Computed properties of MnMg3Se4 (P-42m)

This crystal was modelled from MnHg3Se4 (P-43m; itself a constructed crystal) by replacing Hg by Mg.

Method
Our DFT code relaxed the cell in r2SCAN, with our DFT code's soft PAW datasets, plane waves to 500 eV, Gaussian smearing of 0.02 eV. That geometry also served for the hybrid HSE06 (VASP). A copy was also relaxed with PBEsol (our DFT code).

Computing times, on virtual CPUs of a shared AMD EPYC server
Method | k-points | One run
r2SCAN (our DFT code) | 5×5×2 | 83 s on 2 CPUs
PBEsol (our DFT code) | 5×5×2 | 70 s on 2 CPUs
r2SCAN+rVV10 (our DFT code) | 5×5×2 | 43 s on 4 CPUs
HSE06 (VASP) | 3×3×1 | not given
HISS (our DFT code) | 4×4×2 | 1.8 min on 8 CPUs
PBEsol+DMFT (w2dynamics) | 6×6×6 | not given
One run is the wall time to compute the 16-atom cell from scratch, at fixed geometry with those k-points, plus any analysis of its bands, orbitals and charges, which differs between methods. Semilocal runs correct the energies, forces and stresses of HISS (our DFT code) for a coarse k-mesh, and a single run's time leaves them out. DMFT's k-points and times are for primitive cells, which can have fewer atoms, and one run covers its bands and all the iterations of its loop.

To within 0.02 Å, the relaxed crystal has the higher symmetry P-43m. In a test of crystals so near a higher symmetry, about one in twenty had stopped over 1 meV per atom short of its minimum. The formation energy's elemental references include antiferromagnetic fcc Mn. Bulk MnMg3Se4 was computed with one antiparallel order, which can lower its symmetry. At its relaxed geometry under PBEsol, the parallel order ends within 15 meV per magnetic atom, so the true order is left open.

Structure
The crystal is tetragonal, P-42m (No. 111), with a = 5.930 Å, c = 5.927 Å. Its sites are Mn 1a (0, 0, 0); Se 4n (0.248, 0.752, 0.248); Mg 2f (0, 1/2, 1/2), 1d (1/2, 1/2, 0). Mg has 4 Se at 2.57 Å; Mn has 4 Se at 2.55 Å.

Properties
Property | r2SCAN | HSE06 | PBEsol
Band gap (eV) | 2.85 | 3.36 | 1.92
Formation energy (eV/atom) | −1.334 | n/a | −0.968
Volume per atom (Å³) | 26.06 | n/a | 25.59
Bulk modulus (GPa) | n/a | n/a | 49
Harmonic-mean electron mass (m_e) | 0.304 | n/a | 0.474
Shear modulus (GPa) | n/a | n/a | 14

In r2SCAN the valence edge is mainly Se p and Mn d. N12 in the program VASP disagrees on the harmonic-mean electron mass, giving 2.632 m_e. Dynamical mean-field theory (PBEsol+DMFT in w2dynamics; U = 6 eV and J = 0.76 eV on Mn d; a static U of 3 eV on Se p) describes the paramagnet at 600 K. Such results depend on U and J, and a gap is typically 0.6 eV off. The paramagnet is an insulator, whose gap is set by a wide band with few states. It has a gap of about 3.0 eV and unscreened d moments of up to 4.8 μB.

Stability
At 0 K, r2SCAN finds no imaginary vibration at the zone centre.